Relaxed structures from a DFT study of these cases:
- an O vacancy with 2 N in place of 2 O beside it near the interface of amorphous HfO2 on amorphous InGa3Zn2O8
- an O vacancy near the interface of amorphous HfO2 on amorphous InGa3Zn2O8

They can include metastable forms and reference structures, such as a clean host or a free molecule. Learned potentials proposed many of the starting structures, and made any amorphous part.

A periodic cell (Ga30Hf40In10N2O157Zn20, charge +4), relaxed in r2SCAN:
259
Lattice="11 0 0 0 11 0 0 0 25.96" pbc="T T T"
O 6.358 8.35 -0.002
Ga 0.902 4.908 0.182
O 0.653 1.445 0.48
Ga 1.868 9.392 0.563
O 4.421 10.947 0.649
O 4.574 5.736 0.756
O 0.552 8.114 0.848
O 10.333 5.871 0.949
O 3.491 8.461 0.917
Zn 4.894 1.852 0.962
In 9.722 2.44 1.069
O 7.755 9.93 1.343
O 1.901 5.618 1.632
O 7.259 5.85 1.738
Zn 7.355 0.818 1.798
Zn 7.161 7.954 1.795
In 9.842 9.791 1.862
O 1.089 10.401 1.934
Zn 5.765 4.568 2.042
O 3.263 1.99 2.099
Ga 4.593 9.787 2.121
Ga 1.477 1.342 2.182
O 6.259 2.633 2.195
Zn 2.76 3.873 2.294
Ga 0.551 6.826 2.288
O 9.102 7.753 2.398
O 9.398 0.86 2.481
O 8.952 3.698 2.549
In 3.536 6.817 2.465
O 0.901 3.181 2.591
Ga 8.979 5.578 2.58
O 5.353 8.099 2.84
O 5.86 0.059 3.043
O 1.76 7.874 3.231
O 4.181 4.792 3.34
O 3.406 10.205 3.472
O 10.687 5.805 3.583
Zn 4.154 1.072 3.675
Zn 7.595 2.913 3.663
Ga 1.547 9.71 3.701
O 1.203 0.77 4.047
O 10.372 9.627 4.012
Ga 0.42 4.178 4.082
O 8.277 5.992 4.37
In 10.122 0.799 4.505
In 9.149 7.916 4.549
Ga 6.786 10.634 4.559
O 3.744 6.935 4.743
Ga 5.611 7.815 4.697
O 7.197 8.875 4.775
O 8.065 0.968 4.973
O 10.365 3.001 5.063
Ga 3.67 5.042 5.135
O 3.706 2.067 5.214
O 1.83 4.757 5.25
O 6.799 3.483 5.293
O 1.756 9.46 5.584
Ga 7.38 5.158 5.707
O 6.015 6.38 5.774
Ga 2.915 8.112 5.887
O 5.865 0.294 6.038
In 1.998 1.128 5.966
Zn 5.154 2.797 6.217
O 4.686 8.715 6.348
O 10.878 0.213 6.525
O 9.85 7.796 6.531
Zn 0.175 9.184 6.707
Ga 7.459 1.2 6.767
O 4.232 4.467 6.844
Ga 10.523 3.323 6.852
Zn 1.62 5.387 7.131
Ga 4.77 10.374 7.19
O 1.157 2.549 7.263
O 2.15 7.314 7.349
Zn 5.729 7.259 7.42
O 3.089 0.088 7.471
O 10.757 5.014 7.53
O 8.099 5.218 7.46
O 9.108 2.311 7.585
Ga 9.529 6.429 7.706
O 8.276 10.726 7.685
O 6.335 2.285 7.777
Ga 9.921 0.583 8.039
O 7.219 7.717 8.533
Ga 4.308 4.598 8.749
O 0.468 9.545 8.725
In 7.763 3.558 8.834
Ga 7.401 9.496 8.799
O 5.758 10.39 8.758
Zn 2.064 2.593 8.89
O 4.623 6.582 8.88
Ga 2.124 10.405 8.921
O 2.459 5.26 9.012
Ga 2.89 7.318 9.069
Zn 5.572 1.331 9.4
O 3.934 2.837 9.402
O 10.033 7.074 9.445
O 3.371 9.144 9.424
O 10.03 0.675 9.816
O 6.044 4.502 9.764
O 1.952 0.876 9.972
N 0.767 3.591 10.147
Ga 10.452 8.825 10.113
O 7.397 1.869 10.288
In 6.237 6.647 10.281
O 8.604 9.536 10.348
O 8.752 4.327 10.617
O 1.825 7.272 10.628
Ga 1.425 5.432 10.653
Ga 4.459 9.778 10.838
Ga 8.5 0.467 10.935
O 0.064 2.907 10.87
Ga 9.374 6.04 10.868
O 4.715 0.589 11.028
O 5.918 8.685 11.04
Zn 0.467 0.807 11.212
In 3.359 2.129 11.426
Zn 6.286 3.224 11.433
O 7.975 7.01 11.452
O 2.385 4.193 11.731
O 10.897 5.807 11.877
O 0.104 9.137 11.892
O 5.164 6.132 12.011
Ga 7.503 8.832 11.995
O 9.781 0.947 12.337
In 9.235 3.043 12.256
O 3.344 9.323 12.307
Ga 1.838 8.204 12.378
O 7.43 10.705 12.363
O 1.812 1.39 12.619
O 4.739 3.326 12.621
Ga 3.837 5.013 12.573
O 7.342 2.612 13.002
O 2.384 6.383 13.066
Zn 10.131 10.212 13.36
Zn 5.932 6.962 13.511
O 10.428 3.614 13.825
Hf 0.489 5.281 13.763
O 7.44 8.131 13.75
Zn 4.233 9.649 13.973
Hf 7.273 0.8 14.121
O 4.401 5.261 14.437
O 1.722 8.292 14.403
Hf 1.837 1.055 14.524
Zn 8.654 7.048 14.735
O 7.413 4.912 14.784
O 4.795 7.95 14.842
O 8.773 10.6 14.818
O 5.653 1.829 14.95
Hf 5.74 3.821 14.856
O 0.354 10.597 14.896
Hf 3.094 6.805 14.976
O 5.862 10.417 15.022
N 10.171 5.961 15.105
O 3.076 10.645 15.214
O 8.517 2.13 15.299
O 1.769 5.224 15.377
O 3.078 2.292 15.511
Hf 9.119 4.105 15.599
O 0.54 1.911 15.8
Hf 9.866 0.808 16.092
Hf 4.557 0.779 16.322
Hf 1.178 9.262 16.277
O 7.755 7.505 16.441
Hf 6.135 8.831 16.406
O 2.393 7.532 16.747
O 5.622 4.034 16.847
O 10.727 7.934 16.802
O 10.878 4.019 16.913
Hf 0.545 6.029 16.936
Hf 1.833 2.981 17.113
O 8.405 4.501 17.411
O 5.296 7.284 17.491
O 4.726 9.861 17.462
O 10.224 10.321 17.467
O 6.021 1.225 17.631
Hf 6.803 5.779 17.785
O 7.394 9.729 17.847
O 2.147 10.114 17.779
O 9.468 1.808 17.867
O 3.531 1.916 17.915
Hf 9.016 8.455 17.9
O 2.078 4.819 18.002
Hf 3.545 8.193 18.449
O 1.04 1.811 18.548
Hf 5.341 2.926 18.752
Hf 10.042 3.648 18.842
O 10.691 5.79 18.796
O 8.095 6.894 18.889
O 1.611 7.673 19.149
Hf 10.168 0.459 19.234
Hf 6.54 0.113 19.328
Hf 2.715 0.511 19.345
O 5.978 4.886 19.317
O 3.766 6.508 19.616
O 10.047 8.438 19.618
O 6.973 2.193 19.796
Hf 1.734 5.716 19.886
O 4.708 0.978 19.974
O 3.467 9.541 20.018
O 8.75 4.5 20.061
O 0.847 10.767 20.146
O 8.455 10.831 20.109
O 0.636 3.978 20.284
O 9.912 2.1 20.448
O 4.257 3.457 20.397
Hf 9.428 6.432 20.473
Hf 0.836 8.791 20.661
O 6.227 9.813 20.943
O 2.385 1.665 21.092
Hf 4.705 5.367 21.125
O 0.352 6.769 21.317
Hf 7.676 3.313 21.366
O 8.163 7.69 21.427
Hf 0.589 2.382 21.552
O 2.637 5.589 21.695
O 6.602 4.927 21.911
Hf 4.422 9.085 21.863
Hf 8.141 9.646 21.866
Hf 4.251 2.055 21.998
O 5.317 7.207 21.987
O 10.302 9.523 21.985
O 2.342 8.438 22.081
O 9.056 5.511 22.361
O 4.249 0 22.51
O 6.268 2.175 22.491
O 4.246 4.005 22.874
Hf 7.228 6.661 22.944
O 8.751 2.796 22.992
Hf 1.691 6.767 23.082
O 0.535 3.523 23.164
O 0.453 0.984 23.252
O 7.218 8.712 23.507
O 8.697 10.788 23.523
Hf 10.705 10.202 23.804
Hf 9.669 4.41 23.929
O 3.211 1.762 24.025
O 0.417 8.25 23.981
O 4.294 8.944 24.02
Hf 7.157 2.174 24.416
O 3.164 6.353 24.388
O 0.355 5.821 24.49
O 5.843 5.953 24.476
O 6.109 0.314 24.647
O 8.589 6.491 24.647
Hf 3.973 10.894 24.557
Hf 1.314 2.203 24.705
Hf 4.196 4.473 24.774
O 1.942 10.39 24.99
O 8.073 3.902 25.12
Hf 7.521 9.96 25.18
O 5.478 3 25.391
Hf 10.248 7.383 25.392
Hf 4.676 7.472 25.367
O 2.386 3.845 25.548
O 9.627 9.41 25.505
O 10.719 3.532 25.556
Zn 7.274 5.502 25.827
O 8.217 1.248 25.923

A periodic cell (Ga30Hf40In10N2O157Zn20, charge +2), relaxed in r2SCAN:
259
Lattice="11 0 0 0 11 0 0 0 25.96" pbc="T T T"
O 6.371 8.349 -0.001
Ga 0.919 4.908 0.174
O 0.683 1.456 0.49
Ga 1.878 9.404 0.578
O 4.592 5.746 0.744
O 4.426 10.96 0.651
O 10.358 5.883 0.937
O 0.546 8.14 0.853
O 3.502 8.467 0.907
Zn 4.906 1.861 0.983
In 9.757 2.454 1.094
O 7.771 9.945 1.331
O 1.92 5.622 1.621
O 7.273 5.864 1.741
Zn 7.378 0.837 1.795
Zn 7.171 7.97 1.807
In 9.854 9.8 1.874
O 1.103 10.416 1.948
Zn 5.791 4.573 2.044
O 3.275 2.007 2.119
Ga 4.609 9.8 2.122
Ga 1.49 1.353 2.208
O 6.292 2.641 2.188
Zn 2.76 3.886 2.339
Ga 0.565 6.827 2.283
O 9.104 7.762 2.416
O 9.415 0.874 2.491
O 8.954 3.719 2.547
In 3.551 6.83 2.466
O 0.896 3.188 2.594
Ga 8.982 5.599 2.613
O 5.364 8.116 2.836
O 5.867 0.076 3.037
O 1.773 7.888 3.204
O 4.216 4.816 3.319
O 3.417 10.206 3.471
O 10.699 5.806 3.571
Zn 4.147 1.063 3.704
Zn 7.625 2.918 3.686
Ga 1.552 9.723 3.72
O 10.369 9.655 4.008
O 1.23 0.784 4.076
Ga 0.417 4.18 4.106
O 8.295 6.012 4.396
In 10.14 0.821 4.539
In 9.149 7.949 4.577
Ga 6.788 10.669 4.565
O 3.756 6.958 4.737
Ga 5.608 7.854 4.709
O 7.197 8.909 4.749
O 8.066 0.998 4.973
O 10.358 2.997 5.067
Ga 3.715 5.061 5.121
O 3.727 2.087 5.22
O 1.882 4.767 5.172
O 6.802 3.522 5.284
O 1.727 9.43 5.574
Ga 7.388 5.184 5.743
O 6.042 6.429 5.778
Ga 2.912 8.117 5.906
O 5.861 0.313 6.041
In 2.001 1.223 6.022
Zn 5.174 2.811 6.235
O 4.679 8.745 6.333
O 10.897 0.26 6.564
O 9.786 7.9 6.567
Ga 7.463 1.222 6.788
O 4.296 4.505 6.803
Zn 0.191 9.21 6.765
Ga 10.496 3.37 6.881
Zn 1.631 5.373 7.076
O 1.183 2.691 7.221
O 10.724 5.159 7.178
Ga 4.747 10.401 7.195
O 2.123 7.333 7.35
Zn 5.685 7.268 7.438
O 3.049 0.064 7.465
O 8.086 5.235 7.499
O 9.079 2.33 7.565
Ga 9.516 6.471 7.697
O 8.275 10.745 7.686
O 6.332 2.299 7.791
Ga 9.913 0.612 8.075
O 7.196 7.747 8.516
Ga 4.277 4.571 8.724
Ga 7.381 9.521 8.802
O 0.424 9.584 8.766
O 5.735 10.412 8.753
In 7.78 3.565 8.882
O 2.462 5.222 8.903
O 4.588 6.62 8.893
Zn 1.741 2.825 9.042
Ga 2.081 10.48 8.975
Ga 2.839 7.296 9.086
Zn 5.501 1.372 9.417
O 3.843 2.831 9.362
O 10.002 7.062 9.444
O 3.274 9.155 9.466
O 5.983 4.517 9.697
O 9.977 0.754 9.843
O 1.859 0.991 9.943
N 0.22 3.825 9.893
Ga 10.418 8.804 10.137
O 7.346 1.88 10.321
In 6.241 6.64 10.264
O 8.583 9.567 10.346
Ga 1.329 5.23 10.546
O 1.794 7.115 10.625
O 8.432 4.42 10.773
Ga 9.368 6.009 10.886
Ga 4.406 9.763 10.853
Ga 8.472 0.477 10.958
O 4.626 0.578 11.013
O 5.882 8.686 11.037
Zn 0.389 1.173 11.207
O 0.006 3.111 11.184
In 3.315 2.178 11.383
Zn 6.338 3.321 11.439
O 7.978 7.071 11.413
O 2.412 4.199 11.745
O 0.077 9.009 11.914
O 10.811 5.878 12.003
O 5.206 6.107 12.014
Ga 7.471 8.829 11.996
In 9.238 3.051 12.241
Ga 1.804 8.09 12.336
O 3.304 9.24 12.31
O 9.711 0.885 12.401
O 7.354 10.701 12.364
O 1.859 1.34 12.64
O 4.784 3.337 12.627
Ga 3.843 5.016 12.553
O 7.341 2.659 13.087
O 2.399 6.361 13.1
Zn 10.177 10.171 13.319
Zn 5.948 6.937 13.521
Hf 0.506 5.174 13.726
O 7.449 8.11 13.766
O 10.405 3.541 13.918
Zn 4.187 9.587 13.967
Hf 7.29 0.774 14.118
O 4.453 5.245 14.437
O 1.751 8.262 14.447
Hf 1.839 1.007 14.522
Hf 5.804 3.779 14.748
Zn 8.689 6.999 14.706
O 7.449 4.932 14.826
O 8.771 10.559 14.826
O 5.655 1.797 14.943
O 4.804 7.926 14.854
O 0.354 10.549 14.897
Hf 3.11 6.752 14.988
O 5.859 10.393 15.028
N 10.212 5.913 15.113
O 3.083 10.601 15.232
O 8.504 2.088 15.353
O 1.797 5.169 15.389
O 3.081 2.242 15.514
Hf 9.144 4.064 15.595
O 0.549 1.857 15.819
Hf 9.865 0.761 16.085
Hf 4.571 0.751 16.299
Hf 1.21 9.218 16.258
O 7.779 7.474 16.43
Hf 6.159 8.802 16.382
O 5.673 3.995 16.807
O 2.415 7.483 16.771
O 10.748 7.906 16.8
O 10.902 3.977 16.925
Hf 0.554 5.991 16.898
Hf 1.847 2.946 17.101
O 8.45 4.457 17.446
O 5.318 7.258 17.478
O 4.764 9.833 17.479
O 10.227 10.291 17.48
O 6.038 1.202 17.618
Hf 6.826 5.732 17.721
O 7.417 9.699 17.84
O 2.181 10.072 17.786
O 9.491 1.777 17.878
O 3.553 1.896 17.914
Hf 9.032 8.421 17.885
O 2.101 4.775 18.01
Hf 3.574 8.178 18.433
O 1.067 1.773 18.556
Hf 5.367 2.914 18.705
Hf 10.047 3.624 18.832
O 10.72 5.77 18.794
O 8.118 6.854 18.868
Hf 10.185 0.431 19.231
O 1.639 7.66 19.166
Hf 6.548 0.086 19.303
Hf 2.733 0.485 19.33
O 6.003 4.871 19.281
O 3.789 6.483 19.599
O 10.061 8.416 19.615
O 6.987 2.173 19.778
Hf 1.75 5.694 19.861
O 4.724 0.95 19.97
O 3.492 9.517 20.024
O 8.783 4.479 20.088
O 8.461 10.815 20.103
O 0.868 10.744 20.154
O 0.654 3.958 20.289
O 4.297 3.438 20.38
O 9.927 2.073 20.454
Hf 9.442 6.419 20.457
Hf 0.852 8.769 20.654
O 6.238 9.794 20.935
O 2.407 1.647 21.089
Hf 4.727 5.352 21.094
Hf 7.682 3.284 21.349
O 0.364 6.753 21.32
O 8.165 7.681 21.41
Hf 0.609 2.367 21.539
O 2.657 5.575 21.679
O 6.624 4.914 21.891
Hf 4.44 9.074 21.857
Hf 8.148 9.634 21.852
Hf 4.271 2.039 21.976
O 5.329 7.192 21.976
O 10.305 9.509 21.98
O 2.358 8.428 22.083
O 9.075 5.531 22.376
O 6.285 2.155 22.491
O 4.271 10.99 22.511
O 4.266 3.99 22.862
Hf 7.242 6.651 22.935
O 8.763 2.79 22.982
Hf 1.708 6.753 23.064
O 0.544 3.506 23.158
O 0.465 0.971 23.255
O 7.219 8.706 23.495
O 8.702 10.78 23.512
Hf 10.71 10.193 23.793
Hf 9.688 4.4 23.913
O 3.223 1.753 24.02
O 0.44 8.248 23.976
O 4.306 8.941 24.021
Hf 7.173 2.179 24.419
O 3.181 6.348 24.376
O 0.369 5.816 24.476
O 5.858 5.95 24.466
Hf 3.988 10.891 24.558
O 6.128 0.313 24.658
Hf 1.33 2.193 24.704
O 8.594 6.522 24.653
Hf 4.213 4.47 24.758
O 1.96 10.395 24.998
O 8.073 3.926 25.089
Hf 7.534 9.95 25.17
O 5.488 2.997 25.391
Hf 10.268 7.383 25.384
Hf 4.688 7.466 25.366
O 2.397 3.847 25.522
O 9.635 9.409 25.491
O 10.728 3.534 25.554
Zn 7.295 5.521 25.829
O 8.248 1.274 25.919

A periodic cell (Ga30Hf40In10N2O157Zn20, charge +2), relaxed in r2SCAN:
259
Lattice="11 0 0 0 11 0 0 0 25.96" pbc="T T T"
O 6.278 8.408 0.014
Ga 0.854 4.915 0.166
O 0.624 1.444 0.505
Ga 1.814 9.409 0.571
O 4.372 10.959 0.663
O 4.525 5.745 0.768
O 10.281 5.874 0.949
O 0.478 8.155 0.869
O 3.427 8.467 0.924
Zn 4.86 1.858 0.955
In 9.73 2.44 1.083
O 7.721 9.966 1.327
O 1.843 5.626 1.618
O 7.213 5.853 1.718
Zn 7.322 0.846 1.76
Zn 7.121 7.967 1.773
In 9.806 9.819 1.853
Zn 5.731 4.572 2.045
O 1.056 10.413 1.961
O 3.225 1.99 2.097
Ga 4.548 9.78 2.111
Ga 1.447 1.337 2.208
O 6.244 2.627 2.155
Zn 2.706 3.874 2.264
Ga 0.501 6.836 2.283
O 9.063 7.785 2.354
O 9.359 0.877 2.5
O 8.934 3.715 2.517
Ga 8.946 5.591 2.536
In 3.482 6.812 2.458
O 0.853 3.17 2.587
O 5.3 8.101 2.816
O 5.817 0.066 3.014
O 1.71 7.879 3.215
O 4.138 4.774 3.3
O 3.37 10.194 3.478
Zn 7.589 2.919 3.611
O 10.645 5.806 3.572
Zn 4.123 1.052 3.661
Ga 1.514 9.702 3.721
O 10.316 9.645 4.02
O 1.167 0.76 4.08
Ga 0.369 4.176 4.076
O 8.223 6.026 4.286
In 10.082 0.799 4.54
In 9.093 7.928 4.511
Ga 6.764 10.633 4.509
O 3.663 6.908 4.704
Ga 5.531 7.844 4.674
O 7.147 8.873 4.717
O 8.038 0.934 5.004
O 10.316 2.979 5.04
O 6.705 3.55 5.138
Ga 3.636 5.021 5.096
O 3.675 2.063 5.176
O 1.802 4.703 5.203
Ga 7.318 5.189 5.605
O 1.664 9.38 5.587
O 5.952 6.395 5.705
Ga 2.817 8.028 5.896
O 5.842 0.238 5.997
In 1.961 1.204 5.969
Zn 5.144 2.804 6.128
O 4.601 8.683 6.286
O 9.794 7.81 6.473
O 10.796 0.262 6.614
Zn 0.031 9.26 6.65
Ga 7.434 1.079 6.807
Ga 10.443 3.288 6.84
O 4.203 4.454 6.777
Zn 1.602 5.237 7.137
Ga 4.716 10.342 7.111
O 1.125 2.608 7.253
O 8.068 5.23 7.314
O 2.098 7.192 7.35
O 3.023 0.029 7.368
O 10.702 5.004 7.391
Zn 5.684 7.239 7.377
O 6.311 2.289 7.616
O 9.082 2.262 7.596
Ga 9.504 6.417 7.627
O 8.231 10.717 7.858
Ga 9.865 0.573 8.22
O 7.21 7.718 8.43
In 7.674 3.593 8.662
Ga 4.304 4.524 8.702
O 0.344 9.641 8.701
O 5.643 10.407 8.693
O 4.586 6.542 8.802
Ga 2.116 10.264 8.788
Zn 1.948 2.516 8.913
O 2.43 5.035 8.987
Ga 7.296 9.465 8.978
Ga 2.865 7.165 9.054
O 3.905 2.715 9.229
Zn 5.478 1.424 9.323
O 10.075 6.984 9.34
O 3.333 9.03 9.366
O 6.022 4.577 9.599
O 2.004 0.641 9.955
O 9.953 0.933 10.048
Ga 10.461 8.666 10.038
O 7.204 1.959 10.107
In 6.328 6.632 10.164
O 8.769 9.447 10.307
O 8.772 4.245 10.374
O 1.153 3.044 10.588
O 1.876 7.017 10.586
Ga 4.563 9.814 10.609
O 6.187 8.873 10.712
Ga 1.651 4.964 10.758
Ga 9.521 5.907 10.814
O 4.738 0.59 10.969
Zn 0.548 0.269 11.068
Ga 8.368 0.934 11.085
In 3.259 2.045 11.279
O 8.088 6.918 11.359
Zn 7.214 3.485 11.489
In 10.397 3.091 11.741
O 3.159 4.168 11.699
N 10.99 5.269 11.747
O 0.327 9.129 11.737
O 5.023 6.625 11.806
Ga 7.74 8.832 11.825
Ga 2.004 8.068 12.133
O 3.638 9.084 12.184
O 7.622 10.763 12.312
O 8.558 2.268 12.442
Ga 4.496 5.057 12.5
O 10.963 0.944 12.721
O 5.939 3.93 12.767
O 2.785 0.959 12.999
O 2.271 6.485 13.137
Zn 5.386 7.972 13.099
O 0.757 3.4 13.511
O 7.261 8.295 13.514
Zn 10.438 10.195 13.457
Zn 3.288 10.181 13.742
Hf 0.641 5.369 13.771
Hf 7.326 0.687 14.157
Hf 1.359 1.637 14.207
O 9.969 6.501 14.276
O 4.482 5.348 14.401
O 1.981 8.61 14.363
Zn 8.061 6.844 14.493
O 5.64 2.014 14.695
O 8.926 10.561 14.706
Hf 5.906 4.006 14.882
O 7.694 4.866 14.973
Hf 3.209 6.936 14.95
O 4.86 8.102 14.953
O 0.519 10.845 15.099
O 8.347 2.033 15.338
O 6.069 10.614 15.303
N 10.296 5.582 15.401
O 2.814 2.336 15.512
O 1.903 5.428 15.503
O 3.253 10.586 15.611
O 0.053 2.26 15.751
Hf 9.242 3.828 15.966
Hf 9.829 0.741 16.14
Hf 4.523 1.038 16.119
Hf 1.438 9.422 16.279
O 7.73 7.516 16.351
Hf 6.134 8.86 16.479
O 10.894 7.975 16.693
O 2.574 7.644 16.77
O 5.666 4.088 16.919
Hf 0.708 6.123 17.055
Hf 1.801 3.026 17.17
O 10.975 4.109 17.191
O 10.308 10.321 17.507
O 5.929 1.263 17.583
O 8.419 4.382 17.636
O 5.332 7.218 17.553
O 7.599 9.771 17.738
Hf 9.135 8.42 17.766
O 9.446 1.832 17.893
O 3.526 1.998 17.894
Hf 6.806 5.779 17.853
O 5.019 9.729 18.005
O 2.245 10.063 17.959
O 2.199 4.812 18.119
O 1.051 1.747 18.509
Hf 3.62 8.168 18.537
Hf 5.319 2.937 18.752
O 8.199 6.903 18.823
O 10.742 5.811 18.938
Hf 10.05 3.669 19.008
O 1.628 7.601 19.126
Hf 6.395 10.986 19.187
Hf 10.073 0.41 19.257
Hf 2.693 0.54 19.338
O 6.025 4.9 19.416
O 10.099 8.495 19.561
O 3.797 6.528 19.737
O 6.923 2.191 19.766
O 4.657 0.97 19.97
Hf 1.749 5.68 19.963
O 8.338 10.829 20.088
O 3.272 9.514 20.17
O 0.78 10.847 20.218
O 8.808 4.563 20.266
O 4.262 3.468 20.436
O 0.68 3.918 20.362
O 9.889 2.073 20.462
Hf 9.456 6.536 20.512
Hf 0.933 8.831 20.606
O 6.133 9.783 20.91
O 2.383 1.659 21.132
Hf 4.716 5.369 21.206
Hf 7.576 3.296 21.322
O 0.375 6.834 21.343
O 8.067 7.729 21.382
Hf 0.568 2.277 21.576
O 2.628 5.595 21.78
Hf 8.059 9.679 21.816
Hf 4.384 9.091 21.907
O 10.25 9.514 21.948
Hf 4.231 2.052 22.006
O 6.62 4.944 21.992
O 5.281 7.213 22.054
O 2.291 8.47 22.184
O 4.256 0.013 22.547
O 6.242 2.165 22.513
O 9.11 5.722 22.511
O 8.735 2.81 22.915
O 4.239 3.998 22.91
Hf 7.213 6.719 22.985
Hf 1.641 6.799 23.112
O 0.533 3.475 23.168
O 0.425 0.959 23.281
O 7.111 8.776 23.475
O 8.639 10.803 23.493
Hf 9.697 4.362 23.85
Hf 10.627 10.185 23.762
O 3.189 1.771 24.049
O 0.353 8.262 24.01
O 4.236 8.958 24.055
Hf 7.138 2.215 24.413
O 3.102 6.357 24.439
O 0.291 5.829 24.503
O 5.785 5.972 24.495
Hf 3.944 10.906 24.582
O 6.086 0.358 24.699
Hf 1.298 2.178 24.73
Hf 4.158 4.491 24.798
O 8.428 6.729 24.765
O 8.057 3.977 25.021
O 1.923 10.426 25.018
Hf 7.481 9.968 25.161
O 5.466 3.033 25.407
Hf 10.179 7.402 25.411
Hf 4.623 7.481 25.379
O 10.688 3.529 25.544
O 9.583 9.458 25.498
O 2.351 3.836 25.575
Zn 7.24 5.518 25.812
O 8.223 1.315 25.907
